Relaxed structures from a DFT study of gaseous TiS; name: titanium monosulfide

They can include metastable forms and fragments. An ion may have rearranged or come apart. Learned potentials proposed many of the starting structures.

The neutral form of TiS (1 S and 1 Ti atoms, triplet), relaxed in ωB97X-D3(BJ):
2
pbc="F F F"
Ti 0.86 -0.211 -0.524
S -0.86 0.211 0.524

The cation of TiS (1 S and 1 Ti atoms, charge +1, doublet), relaxed in ωB97X-D3(BJ):
2
pbc="F F F"
Ti 0.846 -0.178 -0.506
S -0.846 0.178 0.506

The anion of TiS (1 S and 1 Ti atoms, charge -1, doublet), relaxed in ωB97X-D3(BJ):
2
pbc="F F F"
Ti 0.897 -0.189 -0.537
S -0.897 0.189 0.537
